Relaxed structures from a DFT study of O3 adsorbed on bare anatase TiO2(101)

They can include metastable forms and reference structures, such as a clean host or a free molecule. Learned potentials proposed many of the starting structures, and made any amorphous part.

A slab (O99Ti48), relaxed in r2SCAN+rVV10 with the first 36 atoms held:
147
Lattice="11.3252 0 0 0 10.2475 0 0 0 30" pbc="T T F"
O 3.773 1.525 5
O 7.548 1.525 5
O 11.323 1.525 5
O 1.885 6.649 5
O 5.661 6.649 5
O 9.436 6.649 5
O 1.886 3.627 5.66
O 5.661 3.627 5.66
O 9.436 3.627 5.66
O 3.773 8.751 5.66
O 7.548 8.751 5.66
O 11.323 8.751 5.66
Ti 3.774 3.12 5.878
Ti 7.549 3.12 5.878
Ti 11.324 3.12 5.878
Ti 1.886 8.243 5.878
Ti 5.661 8.243 5.878
Ti 9.436 8.243 5.878
Ti 3.773 0.345 6.408
Ti 7.548 0.345 6.408
Ti 11.323 0.345 6.408
O 3.773 5.083 6.402
O 7.548 5.083 6.402
O 11.323 5.083 6.402
Ti 1.885 5.469 6.408
Ti 5.66 5.469 6.408
Ti 9.435 5.469 6.408
O 1.886 10.207 6.402
O 5.661 10.207 6.402
O 9.436 10.207 6.402
O 3.773 2.171 7.378
O 7.549 2.171 7.378
O 11.324 2.171 7.378
O 1.886 7.295 7.378
O 5.661 7.295 7.378
O 9.436 7.295 7.378
O 1.886 5.041 8.449
O 5.661 5.041 8.451
O 9.436 5.041 8.45
O 3.774 10.163 8.451
O 7.548 10.161 8.456
O 11.323 10.163 8.451
Ti 3.774 1.669 9.321
Ti 7.548 1.662 9.321
Ti 11.323 1.669 9.321
Ti 1.886 6.794 9.321
Ti 5.662 6.793 9.321
Ti 9.435 6.794 9.321
O 1.886 2.068 9.37
O 5.661 2.067 9.371
O 9.435 2.067 9.371
O 3.774 7.194 9.37
O 7.549 7.193 9.372
O 11.323 7.194 9.37
O 3.774 3.565 9.94
O 7.548 3.564 9.939
O 11.323 3.565 9.94
O 1.886 8.688 9.946
O 5.661 8.688 9.947
O 9.436 8.688 9.948
Ti 1.886 3.95 9.987
Ti 5.663 3.949 9.989
Ti 9.434 3.949 9.987
Ti 3.774 9.075 9.991
Ti 7.548 9.071 10.004
Ti 11.323 9.075 9.991
O 3.773 0.608 10.844
O 7.548 0.605 10.848
O 11.324 0.608 10.844
O 1.886 5.731 10.842
O 5.664 5.733 10.845
O 9.434 5.732 10.844
O 1.885 3.527 11.956
O 5.662 3.528 11.955
O 9.435 3.527 11.954
O 7.548 8.644 11.976
O 3.778 8.65 11.961
O 11.321 8.651 11.961
Ti 3.773 0.186 12.814
Ti 7.547 0.173 12.815
Ti 11.323 0.186 12.814
Ti 1.886 5.311 12.809
Ti 5.663 5.312 12.81
Ti 9.435 5.314 12.807
O 1.885 0.571 12.86
O 5.661 0.569 12.861
O 9.435 0.57 12.859
O 3.774 5.699 12.858
O 7.549 5.697 12.868
O 11.323 5.698 12.858
O 3.773 2.066 13.431
O 7.548 2.066 13.431
O 11.323 2.066 13.432
O 1.886 7.192 13.429
O 9.437 7.187 13.45
Ti 1.886 2.468 13.479
Ti 5.663 2.465 13.476
Ti 9.432 2.463 13.473
O 5.662 7.187 13.453
Ti -0.001 7.592 13.483
Ti 3.773 7.591 13.485
Ti 7.549 7.584 13.525
O 1.887 4.221 14.346
O 5.659 4.219 14.345
O 9.437 4.218 14.344
O 3.772 9.347 14.353
O 7.548 9.349 14.363
O 11.32 9.347 14.354
O 1.885 1.969 15.428
O 5.661 1.972 15.423
O 9.435 1.969 15.424
O 0.016 7.099 15.428
O 3.758 7.098 15.429
O 7.554 7.097 15.469
Ti 1.886 3.795 16.389
Ti 5.661 3.807 16.378
Ti 9.434 3.805 16.367
O 0.002 4.19 16.376
O 3.77 4.191 16.378
O 7.548 4.201 16.373
Ti 3.774 8.927 16.395
Ti 7.546 8.921 16.399
Ti 11.32 8.927 16.397
O 1.883 9.316 16.395
O 5.659 9.318 16.392
O 9.435 9.318 16.399
Ti 1.885 1.023 16.929
Ti 5.662 1.031 16.927
Ti 9.432 1.031 16.93
Ti 0.013 6.147 16.923
Ti 3.768 6.148 16.927
Ti 7.544 6.15 17.012
O 5.647 5.649 17.136
O 9.453 5.645 17.132
O 3.772 0.522 17.154
O 7.547 0.529 17.154
O 11.321 0.522 17.157
O 1.887 5.636 17.165
O 1.884 2.624 17.803
O 5.66 2.634 17.793
O 9.434 2.64 17.795
O 3.774 7.748 17.804
O 11.32 7.745 17.804
O 7.535 7.779 17.833
O 7.517 5.067 19.062
O 9.241 6.153 19.798
O 8.432 5.225 19.953

A slab (O99Ti48), relaxed in r2SCAN+rVV10 with the first 36 atoms held:
147
Lattice="11.3252 0 0 0 10.2475 0 0 0 30" pbc="T T F"
O 3.773 1.525 5
O 7.548 1.525 5
O 11.323 1.525 5
O 1.885 6.649 5
O 5.661 6.649 5
O 9.436 6.649 5
O 1.886 3.627 5.66
O 5.661 3.627 5.66
O 9.436 3.627 5.66
O 3.773 8.751 5.66
O 7.548 8.751 5.66
O 11.323 8.751 5.66
Ti 3.774 3.12 5.878
Ti 7.549 3.12 5.878
Ti 11.324 3.12 5.878
Ti 1.886 8.243 5.878
Ti 5.661 8.243 5.878
Ti 9.436 8.243 5.878
Ti 3.773 0.345 6.408
Ti 7.548 0.345 6.408
Ti 11.323 0.345 6.408
O 3.773 5.083 6.402
O 7.548 5.083 6.402
O 11.323 5.083 6.402
Ti 1.885 5.469 6.408
Ti 5.66 5.469 6.408
Ti 9.435 5.469 6.408
O 1.886 10.207 6.402
O 5.661 10.207 6.402
O 9.436 10.207 6.402
O 3.773 2.171 7.378
O 7.549 2.171 7.378
O 11.324 2.171 7.378
O 1.886 7.295 7.378
O 5.661 7.295 7.378
O 9.436 7.295 7.378
O 3.774 10.165 8.45
O 1.885 5.039 8.451
O 5.661 5.039 8.451
O 9.436 5.037 8.456
O 7.548 10.165 8.451
O 11.323 10.165 8.45
Ti 3.774 1.67 9.321
Ti 7.549 1.67 9.321
Ti 11.323 1.671 9.32
Ti 1.886 6.793 9.322
Ti 5.661 6.793 9.322
Ti 9.436 6.786 9.321
O 1.886 2.07 9.37
O 5.661 2.07 9.37
O 9.436 2.07 9.372
O 3.773 7.192 9.37
O 7.549 7.191 9.371
O 11.323 7.191 9.37
O 3.773 3.565 9.946
O 7.549 3.564 9.947
O 11.323 3.564 9.948
O 1.886 8.688 9.94
O 5.661 8.688 9.941
O 9.436 8.688 9.939
Ti 9.436 3.948 10.004
Ti 1.886 3.951 9.991
Ti 5.661 3.951 9.992
Ti 3.773 9.074 9.987
Ti 7.55 9.073 9.989
Ti 11.321 9.072 9.986
O 3.773 0.608 10.842
O 7.551 0.61 10.845
O 11.321 0.609 10.844
O 1.887 5.732 10.844
O 5.66 5.732 10.844
O 9.436 5.729 10.848
O 1.883 3.527 11.961
O 5.665 3.527 11.962
O 9.435 3.521 11.977
O 3.773 8.651 11.956
O 7.55 8.652 11.955
O 11.322 8.651 11.953
Ti 3.774 0.188 12.809
Ti 7.55 0.19 12.809
Ti 11.322 0.191 12.805
Ti 1.887 5.309 12.815
Ti 5.661 5.309 12.815
Ti 9.435 5.297 12.817
O 1.885 0.575 12.858
O 5.662 0.576 12.857
O 9.436 0.573 12.869
O 3.773 5.694 12.861
O 7.549 5.694 12.86
O 11.323 5.693 12.859
O 3.773 2.068 13.431
O 11.323 2.064 13.447
O 1.886 7.191 13.429
O 5.661 7.191 13.43
O 9.436 7.19 13.433
O 7.549 2.063 13.454
Ti 1.886 2.468 13.485
Ti 5.66 2.468 13.486
Ti 9.436 2.462 13.525
Ti 3.774 7.592 13.479
Ti 7.551 7.588 13.476
Ti 11.321 7.586 13.471
O 0.001 9.342 14.342
O 3.775 9.345 14.346
O 7.544 9.343 14.344
O 1.885 4.224 14.354
O 5.662 4.225 14.354
O 9.435 4.226 14.364
O 1.896 1.976 15.43
O 5.641 1.977 15.43
O 0.003 7.093 15.421
O 3.773 7.094 15.428
O 7.545 7.096 15.424
O 9.445 1.974 15.469
Ti 1.883 3.804 16.398
Ti 5.663 3.805 16.397
Ti 9.435 3.793 16.404
O 3.772 4.194 16.397
O 7.548 4.194 16.398
O 11.323 4.197 16.397
Ti 3.774 8.921 16.39
Ti 7.55 8.936 16.373
Ti 11.323 8.934 16.36
O 1.887 9.315 16.374
O 5.657 9.313 16.383
O 9.438 9.328 16.366
Ti 1.893 1.024 16.925
Ti 5.653 1.026 16.926
Ti 3.772 6.148 16.93
Ti 7.552 6.157 16.928
Ti 11.319 6.155 16.926
Ti 9.438 1.019 17.007
O 7.534 0.531 17.119
O 0.012 0.516 17.151
O 3.771 0.514 17.162
O 1.882 5.649 17.157
O 5.662 5.649 17.155
O 9.436 5.653 17.154
O 1.882 2.623 17.804
O 5.661 2.625 17.804
O 9.436 2.649 17.834
O 3.769 7.75 17.803
O 7.567 7.763 17.794
O 11.304 7.766 17.793
O 9.242 0.065 19.14
O 10.276 9.707 19.612
O 10.131 9.117 20.686

A slab (O99Ti48), relaxed in r2SCAN+rVV10 with the first 36 atoms held:
147
Lattice="11.3252 0 0 0 10.2475 0 0 0 30" pbc="T T F"
O 3.773 1.525 5
O 7.548 1.525 5
O 11.323 1.525 5
O 1.885 6.649 5
O 5.661 6.649 5
O 9.436 6.649 5
O 1.886 3.627 5.66
O 5.661 3.627 5.66
O 9.436 3.627 5.66
O 3.773 8.751 5.66
O 7.548 8.751 5.66
O 11.323 8.751 5.66
Ti 3.774 3.12 5.878
Ti 7.549 3.12 5.878
Ti 11.324 3.12 5.878
Ti 1.886 8.243 5.878
Ti 5.661 8.243 5.878
Ti 9.436 8.243 5.878
Ti 3.773 0.345 6.408
Ti 7.548 0.345 6.408
Ti 11.323 0.345 6.408
O 3.773 5.083 6.402
O 7.548 5.083 6.402
O 11.323 5.083 6.402
Ti 1.885 5.469 6.408
Ti 5.66 5.469 6.408
Ti 9.435 5.469 6.408
O 1.886 10.207 6.402
O 5.661 10.207 6.402
O 9.436 10.207 6.402
O 3.773 2.171 7.378
O 7.549 2.171 7.378
O 11.324 2.171 7.378
O 1.886 7.295 7.378
O 5.661 7.295 7.378
O 9.436 7.295 7.378
O 11.323 10.164 8.45
O 1.886 5.039 8.451
O 5.661 5.037 8.455
O 9.435 5.039 8.451
O 3.774 10.165 8.451
O 7.548 10.165 8.451
Ti 3.774 1.67 9.321
Ti 7.548 1.67 9.321
Ti 11.323 1.67 9.321
Ti 1.886 6.793 9.322
Ti 5.661 6.786 9.321
Ti 9.436 6.793 9.322
O 1.886 2.07 9.37
O 5.661 2.069 9.372
O 9.436 2.07 9.37
O 3.774 7.191 9.371
O 7.548 7.191 9.371
O 11.324 7.192 9.369
O 3.774 3.564 9.947
O 7.548 3.564 9.947
O 11.323 3.565 9.945
O 1.886 8.688 9.94
O 5.661 8.688 9.94
O 9.436 8.688 9.94
Ti 5.661 3.948 10.004
Ti 1.886 3.951 9.991
Ti 9.435 3.951 9.991
Ti 3.776 9.072 9.987
Ti 7.547 9.073 9.989
Ti 11.324 9.074 9.987
O 3.776 0.609 10.844
O 7.546 0.609 10.845
O 11.324 0.608 10.842
O 1.886 5.732 10.844
O 5.662 5.729 10.848
O 9.437 5.732 10.844
O 1.889 3.527 11.961
O 5.661 3.52 11.976
O 9.432 3.526 11.961
O -0.001 8.65 11.956
O 3.774 8.651 11.955
O 7.548 8.651 11.956
Ti 3.774 0.19 12.807
Ti 7.547 0.189 12.81
Ti 11.323 0.187 12.809
Ti 1.886 5.31 12.815
Ti 5.662 5.297 12.816
Ti 9.437 5.309 12.814
O 1.887 0.574 12.858
O 5.66 0.574 12.868
O 9.435 0.575 12.858
O -0.001 5.694 12.86
O 3.775 5.693 12.859
O 7.548 5.693 12.861
O 3.773 2.063 13.45
O 11.323 2.068 13.429
O 1.887 7.19 13.432
O 5.662 7.19 13.431
O 9.437 7.19 13.431
O 7.548 2.063 13.453
Ti 1.885 2.468 13.483
Ti 5.661 2.46 13.524
Ti 9.436 2.467 13.485
Ti 3.777 7.586 13.473
Ti 7.546 7.588 13.477
Ti 11.324 7.592 13.479
O 3.772 9.341 14.344
O 7.551 9.343 14.345
O 11.323 9.345 14.346
O 1.889 4.223 14.354
O 5.661 4.226 14.363
O 9.437 4.223 14.353
O 1.868 1.976 15.428
O 9.453 1.975 15.429
O -0.001 7.093 15.428
O 3.775 7.092 15.424
O 7.548 7.095 15.423
O 5.656 1.973 15.469
Ti 1.89 3.804 16.397
Ti 5.664 3.797 16.399
Ti 9.436 3.803 16.395
O 0.001 4.192 16.395
O 3.775 4.194 16.399
O 7.551 4.194 16.392
Ti 3.775 8.929 16.367
Ti 7.549 8.931 16.378
Ti 11.323 8.919 16.39
O 1.882 9.314 16.376
O 5.662 9.325 16.373
O 9.44 9.314 16.378
Ti 1.872 1.024 16.922
Ti 9.442 1.024 16.927
Ti 0 6.146 16.929
Ti 3.778 6.155 16.93
Ti 7.548 6.154 16.927
Ti 5.666 1.025 17.012
O 3.757 0.521 17.132
O 7.563 0.525 17.135
O 11.323 0.512 17.165
O 1.889 5.646 17.157
O 9.438 5.645 17.155
O 5.662 5.653 17.154
O 1.89 2.621 17.804
O 9.435 2.624 17.804
O 5.676 2.655 17.833
O 0 7.748 17.803
O 3.776 7.764 17.795
O 7.55 7.758 17.793
O 5.695 10.19 19.06
O 3.973 1.031 19.797
O 4.78 0.102 19.952
